Relaxed structures: CaMg2P2O8

In CaMg2P2O8, every P atom was replaced by N, As or Sb. Each began in the structure of CaMg2P2O8, and the atoms and the lattice relaxed within its symmetry.

CaMg2P2O8 (P-3), relaxed in AM05 (VASP):
{"group": "P-3", "cell": {"a": 5.163, "c": 7.615}, "sites": [["Ca", "1a", 0, 0, 0], ["Mg", "2d", "1/3", "2/3", 0.2961], ["O", "2d", "1/3", "2/3", 0.5449], ["O", "6g", 0.041, 0.3928, 0.8137], ["P", "2d", "1/3", "2/3", 0.7438]]}

CaMg2P2O8 (P-3), relaxed in optPBE-vdW (VASP):
{"group": "P-3", "cell": {"a": 5.195, "c": 7.636}, "sites": [["Ca", "1a", 0, 0, 0], ["Mg", "2d", "1/3", "2/3", 0.2956], ["O", "2d", "1/3", "2/3", 0.5444], ["O", "6g", 0.0408, 0.3942, 0.8137], ["P", "2d", "1/3", "2/3", 0.7435]]}

CaMg2P2O8 (P-3), relaxed in r2SCAN+rVV10 (our DFT code):
{"group": "P-3", "cell": {"a": 5.137, "c": 7.547}, "sites": [["Ca", "1a", 0, 0, 0], ["Mg", "2d", "1/3", "2/3", 0.2953], ["O", "2d", "1/3", "2/3", 0.5448], ["O", "6g", 0.0406, 0.3936, 0.8146], ["P", "2d", "1/3", "2/3", 0.7447]]}

CaMg2N2O8 (P-3), unstable to distortion according to a learned potential, relaxed in PBEsol (our DFT code):
{"group": "P-3", "cell": {"a": 4.761, "c": 7.798}, "sites": [["Ca", "1a", 0, 0, 0], ["Mg", "2d", "1/3", "2/3", 0.3326], ["N", "2d", "1/3", "2/3", 0.7503], ["O", "2d", "1/3", "2/3", 0.5779], ["O", "6g", 0.0469, 0.4115, 0.8091]]}

CaMg2N2O8 (P-3), unstable to distortion according to a learned potential, relaxed in AM05 (VASP):
{"group": "P-3", "cell": {"a": 4.788, "c": 7.794}, "sites": [["Ca", "1a", 0, 0, 0], ["Mg", "2d", "1/3", "2/3", 0.331], ["N", "2d", "1/3", "2/3", 0.7487], ["O", "2d", "1/3", "2/3", 0.5763], ["O", "6g", 0.0482, 0.4115, 0.8079]]}

CaMg2N2O8 (P-3), unstable to distortion according to a learned potential, relaxed in optPBE-vdW (VASP):
{"group": "P-3", "cell": {"a": 4.835, "c": 7.843}, "sites": [["Ca", "1a", 0, 0, 0], ["Mg", "2d", "1/3", "2/3", 0.3302], ["N", "2d", "1/3", "2/3", 0.7482], ["O", "2d", "1/3", "2/3", 0.5751], ["O", "6g", 0.0459, 0.4105, 0.8083]]}

CaMg2N2O8 (P-3), unstable to distortion according to a learned potential, relaxed in r2SCAN+rVV10 (our DFT code):
{"group": "P-3", "cell": {"a": 4.745, "c": 7.791}, "sites": [["Ca", "1a", 0, 0, 0], ["Mg", "2d", "1/3", "2/3", 0.3334], ["N", "2d", "1/3", "2/3", 0.7506], ["O", "2d", "1/3", "2/3", 0.5778], ["O", "6g", 0.0454, 0.4121, 0.809]]}

CaMg2N2O8 (P-3), unstable to distortion according to a learned potential, relaxed in HSE06 (our DFT code):
{"group": "P-3", "cell": {"a": 4.777, "c": 7.776}, "sites": [["Ca", "1a", 0, 0, 0], ["Mg", "2d", "1/3", "2/3", 0.3319], ["N", "2d", "1/3", "2/3", 0.748], ["O", "2d", "1/3", "2/3", 0.5766], ["O", "6g", 0.05, 0.4155, 0.8064]]}

CaMg2As2O8 (P-3), relaxed in PBEsol (our DFT code):
{"group": "P-3", "cell": {"a": 5.349, "c": 7.68}, "sites": [["As", "2d", "1/3", "2/3", 0.7438], ["Ca", "1a", 0, 0, 0], ["Mg", "2d", "1/3", "2/3", 0.2825], ["O", "2d", "1/3", "2/3", 0.5284], ["O", "6g", 0.0254, 0.3755, 0.8205]]}

CaMg2As2O8 (P-3), relaxed in AM05 (VASP):
{"group": "P-3", "cell": {"a": 5.373, "c": 7.726}, "sites": [["As", "2d", "1/3", "2/3", 0.7427], ["Ca", "1a", 0, 0, 0], ["Mg", "2d", "1/3", "2/3", 0.2825], ["O", "2d", "1/3", "2/3", 0.5273], ["O", "6g", 0.0247, 0.3753, 0.8195]]}

CaMg2As2O8 (P-3), relaxed in optPBE-vdW (VASP):
{"group": "P-3", "cell": {"a": 5.413, "c": 7.763}, "sites": [["As", "2d", "1/3", "2/3", 0.7424], ["Ca", "1a", 0, 0, 0], ["Mg", "2d", "1/3", "2/3", 0.2816], ["O", "2d", "1/3", "2/3", 0.5262], ["O", "6g", 0.0235, 0.3753, 0.8198]]}

CaMg2As2O8 (P-3), relaxed in r2SCAN+rVV10 (our DFT code):
{"group": "P-3", "cell": {"a": 5.333, "c": 7.627}, "sites": [["As", "2d", "1/3", "2/3", 0.7432], ["Ca", "1a", 0, 0, 0], ["Mg", "2d", "1/3", "2/3", 0.2812], ["O", "2d", "1/3", "2/3", 0.5275], ["O", "6g", 0.0261, 0.3773, 0.8201]]}

CaMg2As2O8 (P-3), relaxed in HSE06 (our DFT code):
{"group": "P-3", "cell": {"a": 5.354, "c": 7.693}, "sites": [["As", "2d", "1/3", "2/3", 0.7415], ["Ca", "1a", 0, 0, 0], ["Mg", "2d", "1/3", "2/3", 0.2834], ["O", "2d", "1/3", "2/3", 0.5281], ["O", "6g", 0.0272, 0.3799, 0.8174]]}

CaMg2Sb2O8 (P-3), relaxed in PBEsol (our DFT code) (doubtful: two programs disagree under PBEsol):
{"group": "P-3", "cell": {"a": 5.596, "c": 7.724}, "sites": [["Ca", "1a", 0, 0, 0], ["Mg", "2d", "1/3", "2/3", 0.2539], ["O", "2d", "1/3", "2/3", 0.4986], ["O", "6g", 0.0122, 0.3575, 0.827], ["Sb", "2d", "1/3", "2/3", 0.7363]]}

CaMg2Sb2O8 (P-3), relaxed in AM05 (VASP):
{"group": "P-3", "cell": {"a": 5.613, "c": 7.786}, "sites": [["Ca", "1a", 0, 0, 0], ["Mg", "2d", "1/3", "2/3", 0.2562], ["O", "2d", "1/3", "2/3", 0.4992], ["O", "6g", 0.0112, 0.3576, 0.8259], ["Sb", "2d", "1/3", "2/3", 0.7362]]}

CaMg2Sb2O8 (P-3), relaxed in optPBE-vdW (VASP):
{"group": "P-3", "cell": {"a": 5.651, "c": 7.843}, "sites": [["Ca", "1a", 0, 0, 0], ["Mg", "2d", "1/3", "2/3", 0.2563], ["O", "2d", "1/3", "2/3", 0.4987], ["O", "6g", 0.0098, 0.3575, 0.8262], ["Sb", "2d", "1/3", "2/3", 0.7359]]}

CaMg2Sb2O8 (P-3), relaxed in r2SCAN+rVV10 (our DFT code):
{"group": "P-3", "cell": {"a": 5.578, "c": 7.685}, "sites": [["Ca", "1a", 0, 0, 0], ["Mg", "2d", "1/3", "2/3", 0.2525], ["O", "2d", "1/3", "2/3", 0.4973], ["O", "6g", 0.0127, 0.3589, 0.8264], ["Sb", "2d", "1/3", "2/3", 0.7353]]}

CaMg2Sb2O8 (P-3), relaxed in HSE06 (our DFT code):
{"group": "P-3", "cell": {"a": 5.595, "c": 7.764}, "sites": [["Ca", "1a", 0, 0, 0], ["Mg", "2d", "1/3", "2/3", 0.2577], ["O", "2d", "1/3", "2/3", 0.5003], ["O", "6g", 0.013, 0.3615, 0.8236], ["Sb", "2d", "1/3", "2/3", 0.7351]]}

CaMg2As2O8 (P-3), held on the lattice of CaMg2P2O8, relaxed in r2SCAN (our DFT code):
{"group": "P-3", "cell": {"a": 5.152, "c": 7.575}, "sites": [["As", "2d", "1/3", "2/3", 0.7465], ["Ca", "1a", 0, 0, 0], ["Mg", "2d", "1/3", "2/3", 0.2872], ["O", "2d", "1/3", "2/3", 0.5305], ["O", "6g", 0.0195, 0.3681, 0.822]]}

CaMg2As2O8 (P-3), held on the lattice of CaMg2P2O8, relaxed in PBEsol (our DFT code):
{"group": "P-3", "cell": {"a": 5.149, "c": 7.594}, "sites": [["As", "2d", "1/3", "2/3", 0.7485], ["Ca", "1a", 0, 0, 0], ["Mg", "2d", "1/3", "2/3", 0.2886], ["O", "2d", "1/3", "2/3", 0.532], ["O", "6g", 0.0177, 0.3654, 0.8237]]}

CaMg2As2O8 (P-3), held on the lattice of CaMg2P2O8, relaxed in AM05 (VASP):
{"group": "P-3", "cell": {"a": 5.163, "c": 7.615}, "sites": [["As", "2d", "1/3", "2/3", 0.7475], ["Ca", "1a", 0, 0, 0], ["Mg", "2d", "1/3", "2/3", 0.2876], ["O", "2d", "1/3", "2/3", 0.5303], ["O", "6g", 0.0172, 0.3641, 0.8231]]}

CaMg2As2O8 (P-3), held on the lattice of CaMg2P2O8, relaxed in optPBE-vdW (VASP):
{"group": "P-3", "cell": {"a": 5.195, "c": 7.636}, "sites": [["As", "2d", "1/3", "2/3", 0.747], ["Ca", "1a", 0, 0, 0], ["Mg", "2d", "1/3", "2/3", 0.2864], ["O", "2d", "1/3", "2/3", 0.5289], ["O", "6g", 0.0162, 0.3645, 0.8234]]}

CaMg2As2O8 (P-3), held on the lattice of CaMg2P2O8, relaxed in r2SCAN+rVV10 (our DFT code):
{"group": "P-3", "cell": {"a": 5.137, "c": 7.547}, "sites": [["As", "2d", "1/3", "2/3", 0.7474], ["Ca", "1a", 0, 0, 0], ["Mg", "2d", "1/3", "2/3", 0.2871], ["O", "2d", "1/3", "2/3", 0.5307], ["O", "6g", 0.0188, 0.3674, 0.823]]}

CaMg2As2O8 (P-3), held on the lattice of CaMg2P2O8, relaxed in HSE06 (our DFT code):
{"group": "P-3", "cell": {"a": 5.157, "c": 7.607}, "sites": [["As", "2d", "1/3", "2/3", 0.7453], ["Ca", "1a", 0, 0, 0], ["Mg", "2d", "1/3", "2/3", 0.288], ["O", "2d", "1/3", "2/3", 0.5307], ["O", "6g", 0.0207, 0.3691, 0.8204]]}
